Relaxed structures: I4mm BaSrTi2O6(110) [perovskite (100)] on Cmc21 Cs2S3(010)

2 cells of BaSrTi2O6(110) on 1 of Cs2S3(010), with [1-10] along [100]; the film is strained by +0.7% and −2.8% in the plane and +1.0% along its normal. The learned potential PET-MAD placed the film on the substrate, for up to three pairs of terminations. DFT then relaxed up to 6 Å on each side of the interface, with the rest of the substrate held and the rest of the film rigid, and the same atoms of each slab alone.

The interface (10 Ba, 16 Cs, 60 O, 24 S, 10 Sr and 20 Ti atoms), relaxed in r2SCAN+rVV10:
140
Lattice="7.6703 0 0 0 7.9851 0 0 0 53.76" pbc="T T F"
Cs 7.667 0.148 6.715
Cs 3.835 5.561 6.905
S 2.157 2.639 7.634
S 5.506 2.642 7.647
S 3.83 1.474 8.058
S 7.662 5.481 8.987
S 1.686 6.635 9.425
S 5.971 6.634 9.431
Cs 0.005 1.77 10.21
Cs 3.834 3.892 10.54
Cs 3.835 7.94 12.033
Cs 0 5.717 12.405
S 1.674 2.646 13.12
S 5.996 2.646 13.12
S 0 1.493 13.571
S 3.835 5.485 14.492
S 2.161 6.638 14.943
S 5.509 6.638 14.943
Cs 3.835 1.725 15.658
Cs 0 3.948 16.03
Cs 0 7.94 17.509
Cs 3.835 5.717 17.882
S 2.161 2.646 18.597
S 5.509 2.646 18.597
S 3.835 1.493 19.047
S 0 5.485 19.969
S 1.674 6.638 20.419
S 5.996 6.638 20.419
Cs 0 1.725 21.134
Cs 3.835 3.948 21.507
Cs 3.848 7.844 23.144
Cs 0.007 5.896 23.435
S 1.701 2.673 23.934
S 5.983 2.681 23.939
S 0.005 1.581 24.483
S 3.858 5.636 25.972
S 2.157 6.751 26.418
S 5.556 6.759 26.418
Cs 3.846 1.691 26.531
Cs 0.017 4.195 26.721
O 0.018 2.561 29.087
O 3.863 6.631 29.142
O 0.032 6.668 29.052
Ti 1.928 6.845 29.074
Ti 5.721 6.845 29.073
O 2.015 0.66 29.155
O 5.692 0.661 29.153
O 3.854 2.655 29.214
O 1.857 4.576 29.169
O 5.854 4.578 29.171
Ti 1.915 2.786 29.373
Ti 5.786 2.787 29.373
Sr 0.014 4.874 31.031
Ba 0.013 0.689 31.089
Sr 3.847 0.704 31.068
Ba 3.85 4.783 31.071
O 1.928 6.688 31.114
O 5.785 6.69 31.115
O 1.893 2.69 31.178
O 5.812 2.688 31.177
O 1.921 0.659 33.127
O 5.788 0.658 33.135
O 3.854 2.639 33.094
O 1.957 4.648 33.143
O 5.751 4.649 33.136
O 0.019 6.627 33.096
O 3.854 6.661 33.132
Ti 1.931 6.791 33.104
Ti 5.769 6.79 33.104
O 0.018 2.65 33.181
Ti 1.93 2.802 33.182
Ti 5.768 2.803 33.181
Ba 3.851 0.75 35.113
Sr 0.014 0.775 35.113
O 1.946 2.691 35.113
O 5.762 2.703 35.114
Ba 0.015 4.742 35.113
Sr 3.849 4.768 35.113
O 1.926 6.696 35.114
O 5.781 6.683 35.113
O 1.95 0.659 37.114
O 5.788 0.659 37.097
O 0.024 2.657 37.081
O 3.859 2.652 37.131
Ti 1.927 2.801 37.103
Ti 5.762 2.801 37.104
O 1.952 4.651 37.097
O 5.785 4.651 37.114
O 0.023 6.645 37.131
O 3.859 6.649 37.081
Ti 1.927 6.793 37.104
Ti 5.763 6.793 37.103
Ba 0.015 0.75 39.097
Sr 3.849 0.775 39.096
O 1.926 2.703 39.097
O 5.781 2.691 39.097
Ba 3.851 4.742 39.097
Sr 0.014 4.768 39.096
O 1.946 6.683 39.097
O 5.762 6.696 39.097
O 1.952 0.659 41.08
O 5.785 0.659 41.098
O 0.023 2.652 41.114
O 3.859 2.657 41.065
Ti 1.927 2.801 41.088
Ti 5.763 2.801 41.087
O 1.95 4.651 41.098
O 5.788 4.651 41.08
O 0.024 6.649 41.065
O 3.859 6.645 41.114
Ti 1.927 6.793 41.087
Ti 5.762 6.793 41.088
Ba 3.853 0.748 43.041
Sr 0.015 0.781 43.044
Ba 0.018 4.74 43.041
Sr 3.85 4.774 43.044
O 1.932 2.691 43.061
O 5.777 2.7 43.061
O 1.942 6.693 43.061
O 5.768 6.683 43.061
O 1.903 0.693 45.087
O 5.807 0.693 45.082
O 0.019 2.718 45.084
O 3.854 2.662 45.057
Ti 1.937 2.774 45.102
Ti 5.764 2.775 45.102
O 1.971 4.685 45.082
O 5.738 4.686 45.087
O 0.019 6.655 45.057
O 3.855 6.711 45.084
Ti 1.929 6.767 45.102
Ti 5.772 6.766 45.102
Sr 3.855 0.77 46.76
Sr 0.019 4.763 46.76
Ba 0.018 0.755 47.046
O 1.964 2.694 47.014
O 5.744 2.692 47.015
Ba 3.854 4.747 47.046
O 1.909 6.684 47.015
O 5.799 6.687 47.014

The strained slab of I4mm BaSrTi2O6(110) [perovskite (100)] alone (10 Ba, 60 O, 10 Sr and 20 Ti atoms), relaxed in r2SCAN+rVV10:
100
Lattice="7.6703 0 0 0 7.9851 0 0 0 32" pbc="T T F"
O 0.021 2.607 7.022
O 3.856 6.599 7.023
O 3.856 2.652 7.079
O 0.022 6.644 7.079
O 1.995 0.619 7.163
O 5.716 0.619 7.16
Ti 1.922 2.817 7.211
Ti 5.781 2.816 7.212
O 1.881 4.612 7.16
O 5.83 4.611 7.163
Ti 1.944 6.808 7.212
Ti 5.756 6.809 7.211
Ba 0.018 0.742 9.021
Sr 3.853 0.793 8.96
Ba 3.853 4.735 9.021
Sr 0.017 4.786 8.961
O 1.92 2.695 9.083
O 5.788 2.692 9.083
O 1.953 6.684 9.083
O 5.755 6.687 9.083
O 3.854 2.639 11.037
O 0.019 6.631 11.037
O 1.917 0.659 11.083
O 5.793 0.659 11.091
O 0.019 2.664 11.101
Ti 1.934 2.803 11.091
Ti 5.77 2.805 11.09
O 1.958 4.651 11.091
O 5.752 4.652 11.083
O 3.854 6.657 11.102
Ti 1.934 6.797 11.09
Ti 5.769 6.796 11.091
Sr 0.015 0.778 13.053
Ba 3.851 0.752 13.054
O 1.946 2.693 13.054
O 5.763 2.706 13.054
Ba 0.016 4.745 13.054
Sr 3.85 4.771 13.053
O 1.927 6.699 13.054
O 5.782 6.686 13.054
O 5.788 0.661 15.037
O 0.024 2.66 15.022
Ti 1.928 2.804 15.044
Ti 5.763 2.804 15.045
O 1.953 4.654 15.037
O 3.859 6.652 15.022
Ti 1.928 6.796 15.045
Ti 5.763 6.796 15.044
O 1.95 0.661 15.055
O 3.859 2.655 15.071
O 5.786 4.654 15.055
O 0.024 6.648 15.071
Ba 0.016 0.752 17.038
Sr 3.85 0.778 17.037
O 1.927 2.706 17.038
O 5.782 2.693 17.038
Ba 3.851 4.745 17.038
Sr 0.015 4.771 17.037
O 1.946 6.686 17.038
O 5.763 6.699 17.038
O 1.953 0.661 19.021
O 5.786 0.661 19.039
O 3.859 2.66 19.005
Ti 1.928 2.804 19.029
Ti 5.763 2.804 19.027
O 1.95 4.654 19.039
O 5.788 4.654 19.021
O 0.024 6.652 19.005
Ti 1.928 6.796 19.027
Ti 5.763 6.796 19.029
O 0.024 2.655 19.055
O 3.859 6.648 19.055
Sr 0.016 0.784 20.985
Ba 3.854 0.751 20.981
O 1.933 2.693 21.002
O 5.778 2.703 21.002
Ba 0.019 4.743 20.981
Sr 3.851 4.777 20.985
O 1.943 6.696 21.002
O 5.768 6.686 21.002
O 1.904 0.696 23.028
O 5.807 0.696 23.023
O 0.02 2.721 23.024
O 3.855 2.665 22.997
Ti 1.938 2.777 23.042
Ti 5.765 2.778 23.042
O 1.972 4.688 23.023
O 5.739 4.689 23.028
O 0.02 6.657 22.997
O 3.855 6.714 23.024
Ti 1.93 6.77 23.042
Ti 5.773 6.769 23.042
Sr 3.855 0.773 24.7
Sr 0.02 4.766 24.7
Ba 0.019 0.758 24.986
O 1.965 2.697 24.955
O 5.745 2.695 24.955
Ba 3.854 4.75 24.986
O 1.91 6.687 24.955
O 5.8 6.69 24.955

The interface (10 Ba, 16 Cs, 60 O, 24 S, 10 Sr and 20 Ti atoms), relaxed in r2SCAN+rVV10:
140
Lattice="7.6703 0 0 0 7.9851 0 0 0 56" pbc="T T F"
Cs 7.667 0.148 7.61
Cs 3.835 5.561 7.8
S 2.157 2.639 8.529
S 5.506 2.642 8.542
S 3.83 1.474 8.953
S 7.662 5.481 9.882
S 1.686 6.635 10.32
S 5.971 6.634 10.326
Cs 0.005 1.77 11.105
Cs 3.834 3.892 11.436
Cs 3.835 7.94 12.928
Cs 0 5.717 13.3
S 1.674 2.646 14.015
S 5.996 2.646 14.015
S 0 1.493 14.466
S 3.835 5.485 15.387
S 2.161 6.638 15.838
S 5.509 6.638 15.838
Cs 3.835 1.725 16.553
Cs 0 3.948 16.925
Cs 0 7.94 18.404
Cs 3.835 5.717 18.777
S 2.161 2.646 19.492
S 5.509 2.646 19.492
S 3.835 1.493 19.942
S 0 5.485 20.864
S 1.674 6.638 21.314
S 5.996 6.638 21.314
Cs 0 1.725 22.029
Cs 3.835 3.948 22.402
Cs 3.866 7.855 23.986
Cs 7.591 5.857 24.301
S 1.726 2.651 24.846
S 6.017 2.626 24.962
S 0.062 1.506 25.393
S 3.913 5.576 26.624
S 2.196 6.746 26.858
S 5.559 6.703 27.252
Cs 3.798 1.721 27.507
Cs 0.151 4.082 27.605
Ba 1.964 6.757 30.323
O 3.801 0.885 30.434
O 0.053 4.746 30.425
O 0.079 0.87 30.454
Ba 5.779 2.759 30.522
O 3.819 4.707 30.466
Sr 5.768 6.724 30.575
Sr 1.948 2.759 30.79
Ti 0.032 0.717 32.35
O 0.055 6.797 32.343
O 3.833 6.8 32.329
Ti 3.854 0.727 32.37
O 1.944 0.826 32.431
O 5.775 0.771 32.362
O 3.908 2.807 32.449
O 7.651 2.821 32.426
Ti 0.026 4.747 32.379
Ti 3.859 4.744 32.363
O 1.938 4.785 32.428
O 5.779 4.845 32.359
O 0.017 0.799 34.399
O 3.863 0.782 34.394
Sr 5.775 2.721 34.423
Ba 1.939 2.759 34.432
O 0.013 4.811 34.396
O 3.866 4.823 34.405
Sr 1.939 6.726 34.415
Ba 5.775 6.756 34.413
Ti 0.013 0.705 36.377
Ti 3.849 0.705 36.378
O 5.78 0.849 36.355
O 1.945 0.853 36.404
O 0.036 2.847 36.388
O 3.874 2.847 36.37
Ti 0.013 4.698 36.378
Ti 3.849 4.698 36.377
O 1.945 4.842 36.355
O 5.78 4.846 36.404
O 0.039 6.84 36.37
O 3.871 6.84 36.388
O 0.013 0.802 38.371
O 3.867 0.815 38.371
Sr 1.936 2.73 38.37
Ba 5.772 2.756 38.371
O 0.032 4.808 38.371
O 3.848 4.795 38.371
Ba 1.937 6.749 38.371
Sr 5.771 6.723 38.37
O 1.945 0.849 40.339
O 5.78 4.842 40.339
Ti 0.013 0.705 40.362
Ti 3.849 0.705 40.361
O 5.78 0.853 40.388
O 0.039 2.847 40.354
O 3.871 2.847 40.372
Ti 0.013 4.698 40.361
Ti 3.849 4.698 40.362
O 1.945 4.846 40.388
O 0.036 6.84 40.372
O 3.874 6.84 40.354
O 0.032 0.815 42.355
O 3.848 0.802 42.355
Sr 5.771 2.73 42.354
Ba 1.937 2.756 42.355
O 0.013 4.795 42.355
O 3.867 4.808 42.355
Sr 1.936 6.723 42.354
Ba 5.772 6.749 42.355
Ti 0.015 0.705 44.314
Ti 3.851 0.704 44.314
O 5.777 0.861 44.306
O 0.012 2.856 44.33
O 3.874 2.856 44.321
Ti 0.015 4.697 44.314
Ti 3.85 4.698 44.314
O 1.942 4.854 44.306
O 0.038 6.848 44.321
O 3.847 6.848 44.33
O 1.942 0.871 44.372
O 5.777 4.864 44.372
O 0.005 0.813 46.321
O 3.875 0.819 46.32
O 0.04 4.812 46.32
O 3.84 4.806 46.321
Sr 1.937 2.715 46.434
Ba 5.774 2.762 46.38
Sr 5.772 6.708 46.434
Ba 1.939 6.755 46.38
Ti 0.007 0.69 48.194
Ti 3.866 0.691 48.194
Ti 0.031 4.684 48.194
Ti 3.843 4.683 48.194
O 1.942 0.855 48.343
O 0.083 2.89 48.252
O 3.8 2.889 48.257
O 5.778 4.848 48.343
O 3.918 6.883 48.252
O 7.635 6.882 48.257
O 5.777 0.906 48.395
O 1.942 4.898 48.395

The strained slab of I4mm BaSrTi2O6(110) [perovskite (100)] alone (10 Ba, 60 O, 10 Sr and 20 Ti atoms), relaxed in r2SCAN+rVV10:
100
Lattice="7.6703 0 0 0 7.9851 0 0 0 32" pbc="T T F"
O 0.04 0.802 7.041
O 3.837 0.806 7.04
Ba 5.774 2.756 7.01
O 0.002 4.799 7.04
O 3.875 4.795 7.041
Ba 1.939 6.749 7.01
Sr 1.94 2.744 7.298
Sr 5.775 6.737 7.298
Ti 0.026 0.74 8.957
Ti 3.854 0.738 8.957
O 1.939 0.838 8.995
O 5.774 0.771 8.981
O 3.898 2.805 8.982
O 7.652 2.804 8.977
Ti 0.018 4.732 8.957
Ti 3.861 4.732 8.957
O 1.939 4.764 8.981
O 5.774 4.83 8.996
O 0.063 6.797 8.983
O 3.817 6.797 8.977
O 0.021 0.81 10.991
O 3.857 0.801 10.992
Sr 5.771 2.728 11.008
Ba 1.938 2.762 11.018
O 0.022 4.793 10.992
O 3.856 4.803 10.991
Sr 1.936 6.721 11.009
Ba 5.774 6.754 11.019
O 5.779 0.848 12.948
O 1.944 4.84 12.948
Ti 0.012 0.704 12.97
Ti 3.847 0.704 12.971
O 1.943 0.852 12.997
O 0.035 2.846 12.981
O 3.873 2.846 12.963
Ti 0.012 4.696 12.971
Ti 3.847 4.696 12.97
O 5.779 4.845 12.997
O 0.037 6.838 12.963
O 3.87 6.838 12.981
O 0.011 0.801 14.964
O 3.866 0.814 14.964
Sr 1.934 2.729 14.963
Ba 5.771 2.755 14.964
O 0.031 4.807 14.964
O 3.847 4.794 14.964
Ba 1.935 6.747 14.964
Sr 5.769 6.722 14.963
O 1.944 0.848 16.931
O 0.037 2.846 16.947
O 5.779 4.84 16.931
O 3.873 6.838 16.947
Ti 0.012 0.704 16.955
Ti 3.847 0.704 16.954
O 5.779 0.852 16.981
O 3.87 2.846 16.965
Ti 0.012 4.696 16.954
Ti 3.847 4.696 16.955
O 1.943 4.845 16.981
O 0.035 6.838 16.965
O 0.031 0.814 18.948
O 3.847 0.801 18.948
Sr 5.769 2.729 18.947
Ba 1.935 2.755 18.948
O 0.011 4.794 18.948
O 3.866 4.807 18.948
Sr 1.934 6.722 18.947
Ba 5.771 6.747 18.948
Ti 0.014 0.704 20.907
Ti 3.849 0.703 20.907
O 5.775 0.86 20.899
O 0.011 2.854 20.922
O 3.872 2.855 20.913
Ti 0.014 4.696 20.907
Ti 3.849 4.697 20.907
O 1.94 4.853 20.899
O 0.037 6.847 20.913
O 3.846 6.847 20.922
O 1.941 0.87 20.965
O 5.776 4.863 20.965
O 0.004 0.812 22.913
O 3.873 0.818 22.913
O 0.038 4.81 22.913
O 3.839 4.805 22.913
Sr 1.936 2.714 23.027
Ba 5.773 2.761 22.973
Sr 5.771 6.706 23.027
Ba 1.938 6.754 22.973
Ti 0.006 0.689 24.787
Ti 3.864 0.69 24.787
O 0.082 2.889 24.845
O 3.798 2.888 24.849
Ti 0.029 4.683 24.787
Ti 3.841 4.682 24.787
O 3.917 6.881 24.845
O 7.633 6.881 24.849
O 1.941 0.854 24.936
O 5.776 4.846 24.936
O 5.776 0.905 24.988
O 1.941 4.897 24.988
